Relaxed structures: F-43m AlAs(110) on F-43m ZnSe(110)

1 cell of AlAs(110) on 1 of ZnSe(110), with [1-10] along [1-10]; the film is strained by −0.4% and −0.4% in the plane and +0.3% along its normal. The learned potential PET-MAD placed the film on the substrate, for up to three pairs of terminations. DFT then relaxed up to 6 Å on each side of the interface, with the rest of the substrate held and the rest of the film rigid, and the same atoms of each slab alone.

The strained slab of F-43m AlAs(110) alone (9 Al and 9 As atoms), relaxed in r2SCAN+rVV10:
18
Lattice="3.9914 0 0 0 5.6447 0 0 0 30.24" pbc="T T F"
As 3.977 4.265 6.871
Al 1.979 3.109 7.562
Al 3.98 5.483 9
As 1.983 1.26 9.119
Al 1.98 2.688 11.124
As 3.977 4.114 11.081
As 1.979 1.265 13.108
Al 3.974 5.493 13.108
Al 1.978 2.671 15.118
As 3.975 4.088 15.118
As 1.979 1.265 17.128
Al 3.974 5.493 17.128
Al 1.981 2.69 19.113
As 3.977 4.118 19.157
As 1.984 1.258 21.118
Al 3.981 5.482 21.239
Al 1.979 3.107 22.677
As 3.976 4.261 23.369
